Relaxed point defects in AlSbO3 (R-3)

Each is one defect in a periodic cell, named by the atoms that it adds and removes. Nearby atoms may have rearranged, and its site needn't be the most stable one. Unless it was free, the lattice is the bulk crystal's, which may come from another functional.

F in place of one O atom (Al28FO83Sb28, charge +1), relaxed in r2SCAN+rVV10:
140
Lattice="9.7375 8.4329 0 -2.4344 12.6494 0 2.4344 7.0274 13.5303" pbc="T T T"
Sb 0.002 2.811 1.367
Sb 2.435 7.027 1.367
Sb 7.305 7.028 1.371
Sb -0.001 11.242 1.365
Sb 4.87 11.24 1.381
Sb 2.437 15.466 1.372
Sb 7.312 15.465 1.38
O 0.861 4.298 2.337
O 3.295 5.54 2.336
O 0.719 7.029 2.337
O 5.587 7.03 2.338
O 3.296 8.515 2.335
O 8.164 8.516 2.338
O 0.86 9.756 2.334
O 5.729 9.753 2.331
O 3.151 11.244 2.329
O 8.021 11.246 2.337
O 0.863 12.732 2.331
O 5.734 12.738 2.327
O -1.575 13.973 2.336
O 3.298 13.97 2.326
O 8.165 13.972 2.339
O 0.719 15.464 2.331
O 5.586 15.463 2.333
O 3.297 16.952 2.338
O 8.167 16.952 2.334
O 5.729 18.19 2.338
O 8.021 19.679 2.337
Al 2.437 4.219 3.373
Al 0.004 5.623 3.374
Al 4.87 5.625 3.375
Al 0.004 8.434 3.375
Al 4.867 8.432 3.376
Al 2.434 9.837 3.37
Al 7.307 9.84 3.374
Al 2.435 12.651 3.37
Al 7.307 12.651 3.378
Al 0.003 14.055 3.368
Al 4.871 14.058 3.374
Al 4.871 16.869 3.377
Al 7.305 18.274 3.374
Al 7.306 21.084 3.374
O 1.576 5.54 4.412
O 4.152 7.028 4.412
O 1.578 8.518 4.412
O 6.444 8.52 4.41
O 4.01 9.76 4.406
O 8.879 9.758 4.414
O 1.721 11.244 4.405
O 6.582 11.245 4.405
O -0.855 12.735 4.41
O 4.013 12.732 4.402
O 8.882 12.733 4.415
O 1.579 13.976 4.403
O 6.444 13.974 4.41
O -0.71 15.46 4.408
O 4.152 15.46 4.407
O 9.022 15.461 4.41
O 1.578 16.949 4.41
O 6.449 16.948 4.41
O 4.011 18.192 4.414
O 8.88 18.19 4.409
O 6.59 19.678 4.413
Sb 2.433 7.029 5.379
Sb 0.004 11.245 5.373
Sb 4.866 11.246 5.379
Sb 9.745 11.245 5.374
Sb 2.436 15.461 5.378
Sb 7.306 15.461 5.382
Sb 4.871 19.681 5.376
Sb 4.835 8.394 8.107
Sb 2.413 12.649 8.134
Sb 7.311 12.629 8.131
Sb 0.045 16.877 8.111
Sb 4.866 16.868 8.134
Sb 9.749 16.853 8.119
Sb 7.313 21.065 8.142
O 3.143 8.427 9.103
O 0.858 9.907 9.106
O 5.7 9.914 9.05
O 8.182 11.121 9.131
O 3.277 11.162 9.1
O 0.694 12.648 9.122
O 5.594 12.642 9.096
O 10.473 12.667 9.061
O 3.284 14.128 9.107
O 8.166 14.116 9.1
O 0.844 15.374 9.113
O 5.725 15.374 9.096
O 10.601 15.374 9.104
O 3.151 16.865 9.111
O 8.032 16.853 9.1
O 0.874 18.359 9.104
O 5.735 18.358 9.115
O 3.299 19.599 9.111
O 8.159 19.588 9.128
O 5.629 21.087 9.174
O 8.134 22.53 9.182
Al 2.437 7.022 10.144
Al 2.435 9.83 10.142
Al 4.852 11.244 10.121
Al 4.865 14.052 10.131
Al 9.744 14.061 10.133
Al 7.303 15.448 10.129
Al 2.432 15.455 10.144
Al 7.312 18.237 10.128
Al 9.753 19.65 10.133
Al 4.787 22.475 10.064
Al 7.349 23.952 10.068
Al 2.439 18.267 10.153
Al 4.864 19.666 10.151
Al 9.742 22.484 10.163
O 6.462 11.14 11.149
O 1.717 8.424 11.181
O 4.022 9.914 11.163
O 1.578 11.156 11.179
O 4.161 12.641 11.171
O 9.025 12.615 11.156
O 1.57 14.13 11.189
O 6.445 14.129 11.165
O 11.316 14.121 11.17
O 4.008 15.37 11.176
O 8.877 15.363 11.174
O 1.71 16.858 11.18
O 6.589 16.851 11.171
O 4.017 18.353 11.188
O 8.874 18.352 11.197
O 1.581 19.597 11.181
O 6.458 19.565 11.213
O 9.027 21.045 11.224
O 4.173 21.097 11.172
O 8.849 23.799 11.181
F 6.458 22.542 11.256
Sb 7.297 12.648 12.131
Sb 2.449 12.64 12.153
Sb 4.872 16.848 12.152
Sb 9.741 16.843 12.155
Sb 2.439 21.085 12.152
Sb 9.735 25.291 12.158
Sb 7.407 20.878 12.257

F in place of one O atom (Al28FO83Sb28, charge -1), relaxed in r2SCAN+rVV10:
140
Lattice="9.7375 8.4329 0 -2.4344 12.6494 0 2.4344 7.0274 13.5303" pbc="T T T"
Sb 0.012 11.225 1.346
Sb 4.881 11.178 1.296
Sb 2.462 15.438 1.307
Sb 7.289 15.403 1.337
Sb -0.004 2.792 1.36
Sb 2.445 7.01 1.355
Sb 7.313 7.009 1.36
O 0.865 4.276 2.329
O 3.301 5.52 2.325
O 0.724 7 2.322
O 5.597 7.003 2.329
O 3.306 8.491 2.33
O 8.178 8.486 2.338
O 0.864 9.73 2.313
O 3.156 11.239 2.334
O 0.862 12.709 2.322
O 8.157 13.941 2.347
O -1.573 13.952 2.326
O 3.292 13.957 2.327
O 0.736 15.438 2.332
O 5.601 15.416 2.349
O 3.308 16.92 2.318
O 8.162 16.905 2.309
O 5.732 18.162 2.323
O 8.029 19.652 2.318
O 5.764 9.725 2.354
O 8.038 11.214 2.358
O 5.704 12.646 2.387
Al 0.004 8.406 3.348
Al 2.446 9.828 3.347
Al 7.312 18.238 3.344
Al 2.448 4.188 3.355
Al 0.001 5.594 3.364
Al 4.881 5.593 3.356
Al 4.886 8.415 3.366
Al 7.314 9.81 3.383
Al 2.442 12.627 3.357
Al 7.295 12.613 3.377
Al 0.011 14.041 3.351
Al 4.869 14.009 3.364
Al 4.876 16.831 3.357
Al 7.317 21.057 3.365
O 1.584 5.519 4.396
O 4.163 7.002 4.397
O 1.582 8.497 4.386
O 6.46 8.478 4.42
O 4.015 9.732 4.403
O 8.893 9.723 4.417
O 1.716 11.218 4.398
O 6.61 11.208 4.447
O -0.847 12.711 4.394
O 3.996 12.72 4.434
O 8.886 12.71 4.415
O 1.575 13.946 4.403
O 6.443 13.941 4.42
O -0.71 15.438 4.401
O 4.16 15.432 4.402
O 9.03 15.438 4.4
O 1.586 16.93 4.401
O 6.452 16.926 4.396
O 4.02 18.16 4.399
O 8.884 18.163 4.383
O 6.603 19.644 4.396
Sb 2.441 7.012 5.358
Sb 0 11.217 5.36
Sb 4.868 11.222 5.374
Sb 9.748 11.22 5.376
Sb 2.441 15.434 5.361
Sb 7.308 15.438 5.365
Sb 4.89 19.637 5.373
Sb 4.887 8.395 8.137
Sb 2.411 12.675 8.126
Sb 7.275 12.694 8.077
Sb 0.042 16.879 8.13
Sb 9.72 16.89 8.121
Sb 4.87 16.921 8.165
Sb 7.298 21.078 8.169
O 8.145 11.192 9.015
O 10.462 12.69 9.046
O 3.163 8.44 9.093
O 0.873 9.939 9.069
O 5.714 9.935 9.059
O 3.283 11.177 9.075
O 0.702 12.672 9.104
O 5.565 12.677 9.067
O 3.274 14.156 9.104
O 8.157 14.162 9.062
O 0.844 15.383 9.124
O 5.713 15.395 9.089
O 10.602 15.406 9.083
O 3.151 16.889 9.132
O 7.996 16.88 9.08
O 0.883 18.374 9.107
O 8.161 19.591 9.112
O 8.139 22.576 9.13
O 5.729 18.386 9.163
O 3.329 19.614 9.162
O 5.613 21.104 9.181
Al 2.442 7.043 10.135
Al 2.438 9.845 10.119
Al 4.851 11.268 10.103
Al 4.854 14.074 10.129
Al 9.737 14.088 10.103
Al 7.298 15.471 10.119
Al 9.745 19.686 10.139
Al 4.831 22.528 10.086
Al 7.3 23.954 10.06
Al 2.423 15.473 10.157
Al 2.453 18.293 10.18
Al 7.305 18.278 10.182
Al 9.702 22.48 10.193
Al 4.924 19.712 10.262
O 4.018 9.937 11.149
O 6.432 11.2 11.121
O 9.009 12.679 11.114
O 6.442 14.141 11.147
O 8.921 18.304 11.11
F 6.349 22.763 11.081
O 8.84 23.847 11.147
O 1.724 8.441 11.166
O 1.594 11.16 11.156
O 4.138 12.662 11.155
O 11.309 14.15 11.152
O 1.567 14.154 11.196
O 4.009 15.392 11.178
O 8.879 15.389 11.151
O 6.589 16.842 11.182
O 1.705 16.88 11.191
O 4.016 18.373 11.239
O 1.576 19.618 11.19
O 4.157 21.145 11.192
O 9.058 21.053 11.196
O 6.493 19.549 11.289
Sb 2.423 12.645 12.145
Sb 7.307 12.662 12.111
Sb 9.742 16.867 12.147
Sb 9.707 25.305 12.14
Sb 4.886 16.862 12.183
Sb 2.437 21.12 12.155
Sb 7.646 20.648 12.596

F in place of one O atom (Al28FO83Sb28, atomic moments summing to 0.5 μB), loosely relaxed in r2SCAN+rVV10:
140
Lattice="9.7375 8.4329 0 -2.4344 12.6494 0 2.4344 7.0274 13.5303" pbc="T T T"
Sb 0.003 2.796 1.373
Sb 2.446 7.018 1.374
Sb 7.311 7.017 1.376
Sb 0.011 11.229 1.367
Sb 4.881 11.197 1.376
Sb 7.308 15.435 1.369
Sb 2.446 15.451 1.357
O 0.867 4.285 2.337
O 3.302 5.529 2.339
O 0.724 7.015 2.338
O 5.595 7.015 2.347
O 3.306 8.503 2.346
O 8.174 8.499 2.347
O 0.867 9.74 2.337
O 3.156 11.234 2.347
O 0.868 12.718 2.335
O -1.569 13.959 2.338
O 3.3 13.96 2.328
O 8.167 13.953 2.341
O 5.594 15.443 2.34
O 0.728 15.451 2.337
O 3.304 16.935 2.337
O 8.17 16.93 2.332
O 5.736 18.174 2.337
O 8.03 19.665 2.338
O 5.748 9.728 2.361
O 8.03 11.226 2.351
O 5.727 12.693 2.354
Al 2.444 4.204 3.373
Al 0.007 5.606 3.374
Al 4.878 5.607 3.376
Al 0.007 8.42 3.374
Al 4.88 8.417 3.391
Al 2.442 9.827 3.377
Al 7.316 9.821 3.391
Al 2.442 12.64 3.374
Al 7.307 12.63 3.382
Al 0.011 14.046 3.368
Al 4.874 14.035 3.371
Al 4.876 16.851 3.374
Al 7.313 18.257 3.37
Al 7.315 21.069 3.379
O 1.582 5.528 4.411
O 4.16 7.01 4.418
O 1.582 8.504 4.413
O 6.457 8.497 4.43
O 4.016 9.744 4.42
O 8.891 9.741 4.423
O 1.722 11.232 4.412
O 6.599 11.227 4.43
O -0.846 12.722 4.41
O 4.013 12.723 4.419
O 8.888 12.719 4.417
O 1.583 13.963 4.409
O 6.447 13.957 4.414
O -0.707 15.448 4.41
O 4.16 15.445 4.408
O 9.028 15.446 4.409
O 1.584 16.937 4.413
O 6.453 16.935 4.408
O 4.019 18.174 4.416
O 8.886 18.176 4.408
O 6.601 19.66 4.413
Sb 2.439 7.015 5.38
Sb 0.004 11.232 5.38
Sb 4.874 11.235 5.385
Sb 9.75 11.234 5.384
Sb 2.444 15.449 5.379
Sb 7.309 15.446 5.375
Sb 4.885 19.655 5.385
Sb 4.877 8.403 8.125
Sb 2.419 12.665 8.127
Sb 7.288 12.672 8.093
Sb 0.035 16.873 8.122
Sb 4.865 16.897 8.144
Sb 9.737 16.871 8.113
Sb 7.306 21.076 8.158
O 8.155 11.174 9.043
O 3.16 8.434 9.095
O 0.869 9.922 9.082
O 5.715 9.926 9.062
O 3.285 11.171 9.083
O 0.706 12.665 9.107
O 5.575 12.667 9.077
O 10.467 12.675 9.061
O 3.279 14.148 9.104
O 8.162 14.148 9.073
O 0.844 15.379 9.123
O 5.719 15.39 9.09
O 10.605 15.391 9.088
O 3.15 16.879 9.122
O 8.017 16.87 9.087
O 0.879 18.363 9.105
O 5.729 18.372 9.135
O 3.318 19.605 9.139
O 8.166 19.587 9.113
O 8.139 22.559 9.15
O 5.618 21.099 9.172
Al 2.443 7.032 10.134
Al 2.441 9.839 10.125
Al 4.858 11.258 10.109
Al 4.859 14.067 10.128
Al 9.741 14.073 10.111
Al 7.302 15.462 10.118
Al 7.308 18.26 10.146
Al 9.756 19.672 10.124
Al 4.829 22.516 10.087
Al 7.306 23.945 10.075
Al 2.426 15.466 10.152
Al 2.446 18.282 10.167
Al 4.899 19.697 10.209
Al 9.716 22.484 10.181
O 6.439 11.184 11.136
O 9.014 12.664 11.132
F 6.364 22.723 11.116
O 1.724 8.433 11.166
O 4.019 9.93 11.155
O 1.591 11.156 11.163
O 4.149 12.655 11.159
O 1.569 14.145 11.193
O 6.443 14.141 11.152
O 11.311 14.142 11.159
O 4.009 15.385 11.179
O 8.88 15.38 11.156
O 6.593 16.847 11.173
O 1.707 16.871 11.186
O 8.901 18.334 11.153
O 4.017 18.364 11.213
O 6.479 19.549 11.244
O 1.58 19.61 11.186
O 9.058 21.045 11.2
O 4.166 21.125 11.182
O 8.842 23.826 11.168
Sb 2.436 12.646 12.142
Sb 7.304 12.66 12.122
Sb 9.747 16.853 12.141
Sb 2.442 21.106 12.148
Sb 9.716 25.302 12.146
Sb 4.882 16.859 12.16
Sb 7.588 20.659 12.468

F in place of one O atom (Al12FO35Sb12, charge +1), loosely relaxed in HSE06:
60
Lattice="4.8687 -8.4329 0 -2.4344 -7.0274 6.7652 -7.3031 -1.4055 -6.7652" pbc="T T T"
Sb -2.448 -7.018 -5.377
Sb -4.902 -2.843 -5.396
O -4.026 -9.753 -4.412
O -1.597 -8.499 -4.421
O -4.156 -7.017 -4.409
O -6.435 -5.523 -4.432
O -4.009 -4.281 -4.411
O -6.598 -2.804 -4.425
Al -2.446 -9.83 -3.382
Al -4.873 -8.426 -3.374
Al -0.02 -8.434 -3.402
Al -4.87 -5.613 -3.369
Al -7.307 -4.206 -3.383
Al -2.442 -4.221 -3.375
O -0.851 -9.76 -2.365
O 1.594 -8.526 -2.377
O -5.611 -7.023 -2.352
O -0.715 -7.032 -2.356
O -8.161 -5.55 -2.369
O -3.141 -2.787 -2.355
O -3.163 -11.241 -2.347
O -5.738 -9.756 -2.34
O -3.296 -8.502 -2.337
O -3.287 -5.535 -2.336
O -5.726 -4.28 -2.346
O -0.843 -4.318 -2.314
Sb -4.874 -11.243 -1.392
Sb 0 -11.23 -1.394
Sb -7.319 -7.02 -1.389
Sb -2.429 -7.026 -1.387
Sb 0.1 -3.002 -1.294
Sb -2.427 -9.849 1.399
Sb 2.426 -9.824 1.393
Sb -4.852 -5.653 1.387
Sb 0.046 -5.608 1.374
O -1.697 -14.065 2.336
O 0.858 -12.593 2.334
O 3.286 -11.311 2.335
O -6.477 -8.357 2.285
O 0.841 -7.104 2.346
O -1.696 -5.596 2.29
O -4.01 -12.563 2.351
O -1.58 -11.324 2.359
O -4.104 -9.826 2.42
O 0.705 -9.834 2.353
O -1.605 -8.387 2.418
O -3.991 -7.147 2.371
Al -4.956 -8.44 3.302
Al -2.387 -6.96 3.304
Al -2.43 -12.672 3.358
Al 2.441 -12.633 3.368
Al 0.014 -11.263 3.358
Al 0.002 -8.429 3.397
O 1.715 -14.08 4.388
O -0.861 -12.564 4.419
O 1.575 -11.325 4.409
O -0.888 -7.104 4.413
O -0.716 -9.87 4.454
F -3.274 -8.375 4.498
Sb -0.001 -14.059 5.353

F in place of one O atom (Al12FO35Sb12, atomic moments summing to 0.5 μB), loosely relaxed in HSE06:
60
Lattice="4.8687 -8.4329 0 -2.4344 -7.0274 6.7652 -7.3031 -1.4055 -6.7652" pbc="T T T"
Sb -2.444 -7.017 -5.356
Sb -4.876 -2.864 -5.373
O -4.015 -9.767 -4.4
O -1.596 -8.515 -4.423
O -4.146 -7.031 -4.386
O -6.436 -5.565 -4.402
O -3.996 -4.299 -4.379
O -6.581 -2.822 -4.412
Al -2.439 -9.845 -3.376
Al -4.869 -8.443 -3.352
Al -0.015 -8.441 -3.413
Al -4.863 -5.627 -3.351
Al -7.301 -4.227 -3.382
Al -2.408 -4.209 -3.321
O -0.851 -9.765 -2.361
O 1.574 -8.506 -2.391
O -0.716 -7.051 -2.357
O -8.163 -5.551 -2.357
O -3.157 -11.255 -2.342
O -5.727 -9.768 -2.313
O -3.286 -8.516 -2.325
O -5.595 -7.035 -2.318
O -3.284 -5.54 -2.309
O -5.724 -4.292 -2.333
O -0.825 -4.35 -2.288
O -3.147 -2.782 -2.346
Sb -4.872 -11.268 -1.388
Sb 0.006 -11.233 -1.395
Sb -7.328 -7.036 -1.389
Sb -2.418 -7.034 -1.382
Sb 0.282 -3.24 -1.082
Sb -2.431 -9.851 1.42
Sb 2.435 -9.827 1.386
Sb 0.044 -5.657 1.394
Sb -4.882 -5.615 1.355
O -1.724 -14.063 2.316
O 0.864 -12.576 2.307
O -1.575 -11.338 2.344
O 3.298 -11.316 2.329
O -6.466 -8.369 2.299
O -4.018 -7.11 2.288
O -1.702 -5.607 2.307
O -4.016 -12.567 2.37
O -4.119 -9.833 2.408
O 0.721 -9.835 2.353
O -1.595 -8.375 2.39
O 0.862 -7.128 2.388
Al -4.913 -8.42 3.323
Al -2.427 -6.988 3.316
Al -2.435 -12.667 3.376
Al 2.444 -12.643 3.351
Al 0.018 -11.256 3.355
Al -0.014 -8.45 3.426
O 1.707 -14.056 4.372
O -0.84 -12.596 4.379
O 1.591 -11.338 4.4
O -0.68 -9.888 4.44
F -3.372 -8.217 4.354
O -0.889 -7.101 4.409
Sb 0.004 -14.065 5.343

F in place of one O atom (Al12FO35Sb12, charge -1), loosely relaxed in HSE06:
60
Lattice="4.8687 -8.4329 0 -2.4344 -7.0274 6.7652 -7.3031 -1.4055 -6.7652" pbc="T T T"
Sb -2.441 -7.003 -5.352
Sb -4.881 -2.898 -5.387
O -4.005 -9.775 -4.405
O -1.601 -8.519 -4.428
O -4.132 -7.032 -4.367
O -6.45 -5.601 -4.37
O -6.569 -2.837 -4.393
O -3.992 -4.301 -4.348
Al -2.441 -9.855 -3.378
Al -4.867 -8.45 -3.351
Al -0.02 -8.442 -3.426
Al -7.303 -4.242 -3.385
Al -4.867 -5.633 -3.342
Al -2.385 -4.202 -3.27
O -0.853 -9.766 -2.362
O 1.563 -8.499 -2.41
O -0.723 -7.064 -2.358
O -3.159 -11.261 -2.339
O -5.718 -9.769 -2.305
O -3.279 -8.522 -2.326
O -5.58 -7.041 -2.294
O -8.174 -5.545 -2.346
O -3.285 -5.542 -2.284
O -5.729 -4.299 -2.316
O -3.157 -2.77 -2.339
O -0.811 -4.359 -2.246
Sb -4.882 -11.281 -1.383
Sb 0.001 -11.23 -1.383
Sb -7.334 -7.041 -1.395
Sb -2.413 -7.04 -1.359
Sb 0.352 -3.258 -0.944
Sb 0.051 -5.674 1.323
Sb -4.903 -5.586 1.333
Sb -2.439 -9.848 1.418
Sb 2.442 -9.828 1.351
O -4.038 -7.091 2.248
O -1.75 -14.058 2.297
O 0.859 -12.556 2.285
O -1.583 -11.337 2.339
O 3.298 -11.308 2.327
O -6.476 -8.381 2.289
O -1.707 -5.588 2.295
O -4.019 -12.562 2.393
O -4.128 -9.835 2.412
O 0.729 -9.835 2.352
O -1.595 -8.362 2.368
O 0.885 -7.125 2.396
Al 2.441 -12.641 3.331
Al -4.917 -8.411 3.313
Al -2.431 -6.973 3.29
Al -2.439 -12.651 3.408
Al 0.011 -11.24 3.366
Al -0.015 -8.455 3.424
O -0.821 -12.631 4.327
F -3.397 -8.166 4.301
O 1.701 -14.045 4.354
O 1.595 -11.346 4.393
O -0.667 -9.882 4.431
O -0.885 -7.087 4.382
Sb 0.003 -14.063 5.342
